Relaxed point defects in Sr2CaMoO6 (P21/c)

Each is one defect in a periodic cell, named by the atoms that it adds and removes. Nearby atoms may have rearranged, and its site needn't be the most stable one. Unless it was free, the lattice is the bulk crystal's, which may come from another functional.

Mn in place of one Ca atom (Ca19MnMo20O120Sr40, atomic moments summing to 4.8 μB), relaxed in r2SCAN:
200
Lattice="-11.4698 5.8705 8.1756 -11.5251 5.8705 -8.1773 -5.7211 -11.741 8.1761" pbc="T T T"
O -11.899 5.967 -6.029
O -10.452 4.284 -4.466
O -15.716 6.963 -4.433
Ca -14.389 2.934 -4.087
Ca -8.63 2.939 -4.091
Mo -11.496 5.856 -4.121
O -13.057 4.78 -3.814
O -12.563 1.576 -3.693
O -11.039 -0.157 -2.235
O -16.777 5.721 -2.239
Sr -14.323 0.253 -2.055
Sr -8.579 0.258 -2.058
Sr -14.317 6.123 -2.074
Sr -17.312 3.197 -2.038
Sr -11.56 3.192 -2.036
O -14.852 2.78 -1.853
O -9.107 2.786 -1.851
O -13.328 -1.389 -0.367
O -7.573 -1.363 -0.39
O -19.074 4.511 -0.394
O -13.32 4.508 -0.398
O -18.577 1.836 -0.33
O -12.83 1.837 -0.332
O -7.08 1.841 -0.326
O -18.606 7.718 -0.32
Mn -17.24 -5.87 -0.001
Mo -14.397 -2.955 -0.017
Mo -8.624 -2.936 -0.001
Ca -17.244 -0.005 -0.003
Ca -11.501 -0.001 0.003
Ca -5.751 0 0.001
Mo -14.37 2.935 0
Mo -8.623 2.937 -0.001
Ca -17.25 5.874 -0.001
Ca -11.498 5.87 -0.001
Mo -20.139 8.836 -0.015
O -15.515 -4.537 0.309
O -15.921 -1.846 0.325
O -10.169 -1.841 0.332
O -4.384 -1.807 0.331
O -15.913 4.033 0.328
O -10.166 4.037 0.332
O -21.687 9.994 0.267
O -15.416 1.359 0.391
O -9.674 1.364 0.387
O -3.932 1.357 0.4
O -15.427 7.234 0.384
O -21.207 7.28 0.393
O -13.936 -2.846 1.846
O -8.137 -2.783 1.849
O -19.641 3.096 1.849
O -13.881 3.102 1.849
O -19.68 9.001 1.841
O -19.629 -2.787 1.855
O -2.396 -2.791 1.864
O -8.152 3.098 1.856
Sr -14.459 -6.089 1.997
Sr -17.177 -3.242 1.998
Sr -11.451 -3.197 2.036
Sr -5.678 -3.191 2.028
Sr -2.853 -0.24 2.037
Sr -17.185 2.679 2.032
Sr -5.689 2.678 2.031
Sr -20.178 5.621 2.046
Sr -22.924 8.597 2.002
Sr -17.205 8.557 2.03
Sr -20.171 -0.263 2.058
Sr -14.429 -0.28 2.053
Sr -8.678 -0.265 2.053
Sr -11.425 2.684 2.051
Sr -14.416 5.619 2.051
O -11.975 -5.722 2.236
O -17.713 0.165 2.234
O -11.974 0.16 2.238
O -6.229 0.158 2.235
O -23.465 6.045 2.234
O -17.724 6.034 2.234
O -11.941 6.016 2.254
O -10.436 -7.448 3.697
O -21.934 -1.576 3.697
O -16.194 -1.579 3.688
O -10.44 -1.576 3.695
O -4.688 -1.574 3.7
O -21.931 4.305 3.694
O -16.181 4.3 3.693
O -15.695 6.972 3.743
O -15.684 -4.778 3.755
O -9.948 -4.774 3.753
O -4.192 -4.777 3.764
O -21.441 1.098 3.756
O -15.682 1.094 3.762
O -9.94 1.093 3.753
O -10.439 4.306 3.777
O -21.436 6.97 3.764
Mo -11.49 -5.875 4.086
Mo -5.734 -5.882 4.091
Ca -20.108 -2.934 4.082
Ca -14.364 -2.938 4.091
Ca -8.61 -2.938 4.086
Mo -22.986 0 4.094
Mo -17.232 -0.004 4.083
Mo -11.485 0.002 4.09
Mo -5.731 -0.001 4.079
Ca -20.106 2.938 4.087
Ca -14.353 2.936 4.082
Ca -8.608 2.934 4.091
Mo -22.983 5.88 4.082
Mo -17.226 5.874 4.088
O -13.023 -6.972 4.428
O -7.281 -6.971 4.411
O -18.278 -4.306 4.394
O -18.776 -1.094 4.42
O -13.034 -1.095 4.41
O -7.276 -1.098 4.419
O -24.524 4.775 4.411
O -18.768 4.774 4.421
O -13.034 4.776 4.416
O -12.536 -4.301 4.48
O -6.785 -4.306 4.48
O -24.03 1.572 4.474
O -18.276 1.575 4.478
O -12.522 1.577 4.485
O -6.783 1.576 4.477
O -18.28 7.448 4.477
O -16.778 -6.017 5.918
O -10.994 -6.034 5.939
O -5.252 -6.047 5.939
O -22.488 -0.158 5.939
O -16.743 -0.162 5.936
O -11.003 -0.166 5.939
O -16.738 5.722 5.937
Sr -11.513 -8.557 6.145
Sr -14.3 -5.62 6.122
Sr -8.539 -5.621 6.127
Sr -23.027 -2.679 6.142
Sr -17.292 -2.686 6.122
Sr -11.531 -2.681 6.141
Sr -25.865 0.24 6.138
Sr -20.039 0.263 6.12
Sr -14.289 0.278 6.121
Sr -8.546 0.263 6.115
Sr -23.038 3.189 6.145
Sr -17.267 3.196 6.138
Sr -5.791 -8.597 6.172
Sr -11.538 3.24 6.175
Sr -14.253 6.094 6.173
O -9.039 -9 6.331
O -20.565 -3.1 6.317
O -14.836 -3.104 6.324
O -9.075 -3.096 6.324
O -26.323 2.787 6.309
O -20.579 2.782 6.324
O -14.783 2.84 6.326
O -9.088 2.789 6.317
O -7.512 -7.278 7.78
O -13.29 -7.235 7.79
O -18.551 -4.038 7.842
O -12.803 -4.034 7.845
O -24.787 -1.357 7.775
O -19.043 -1.365 7.786
O -13.3 -1.361 7.782
O -24.335 1.805 7.842
O -18.55 1.839 7.841
O -12.798 1.842 7.847
O -7.037 -9.992 7.903
O -13.209 4.533 7.862
Mo -8.578 -8.836 8.187
Ca -11.466 -5.876 8.175
Mo -20.094 -2.938 8.174
Mo -14.346 -2.937 8.173
Mo -8.595 -2.935 8.175
Ca -22.967 -0.001 8.172
Ca -17.216 0 8.17
Ca -11.472 0.003 8.177
Mo -14.32 2.955 8.188
O -10.112 -7.718 8.493
O -21.638 -1.843 8.499
O -15.887 -1.839 8.504
O -10.139 -1.837 8.504
O -15.39 1.386 8.541
O -15.396 -4.51 8.571
O -9.642 -4.511 8.567
O -21.145 1.362 8.564
O -19.609 -2.786 10.024
O -13.865 -2.782 10.026
Sr -14.399 -6.124 10.248
Sr -17.156 -3.193 10.21
Sr -11.405 -3.198 10.211
Sr -20.139 -0.259 10.231
Sr -14.394 -0.253 10.228
O -11.939 -5.721 10.413
O -17.678 0.156 10.409
O -16.154 -1.577 11.867
O -15.66 -4.782 11.987
Mo -17.22 -5.858 12.293
Ca -20.086 -2.939 12.264
Ca -14.328 -2.935 12.261
O -13.001 -6.964 12.606
O -18.265 -4.285 12.64
O -16.821 -5.969 14.201
